Relaxed point defects in Ta3Pd4 (P4/mmm)

Each is one defect in a periodic cell, named by the atoms that it adds and removes. Nearby atoms may have rearranged, and its site needn't be the most stable one. Unless it was free, the lattice is the bulk crystal's, which may come from another functional.

One interstitial C atom (CPd16Ta12), relaxed in r2SCAN with the lattice free:
29
Lattice="-3.4766 -3.2835 0 0.0001 3.2835 -20.0615 0.0001 0.0001 -40.1231" pbc="T T T"
Pd -3.344 0.001 -57.21
Ta -3.431 0.001 -54.38
Pd -3.445 0.001 -51.548
Ta -1.736 1.643 -50.185
Pd -1.736 1.598 -47.369
Pd -1.736 1.546 -44.645
Ta -1.736 1.519 -41.791
C -1.736 0.001 -40.154
Ta -1.736 -1.517 -38.517
Ta -1.736 1.519 -38.517
Pd -1.736 -1.544 -35.663
Pd -1.736 1.546 -35.663
Pd -1.736 -1.595 -32.939
Pd -1.736 1.598 -32.939
Ta -1.736 1.643 -30.123
Pd -3.445 0.001 -28.76
Pd -0.027 0.001 -28.76
Ta -3.431 0.001 -25.928
Ta -0.041 0.001 -25.928
Pd -3.344 0.001 -23.098
Pd -0.128 0.001 -23.098
Ta -3.168 0.001 -20.092
Ta -0.304 0.001 -20.092
Pd -0.128 0.001 -17.087
Ta -0.041 0.001 -14.257
Pd -0.027 0.001 -11.425
Pd -1.736 -1.595 -7.246
Pd -1.736 -1.544 -4.522
Ta -1.736 -1.517 -1.668
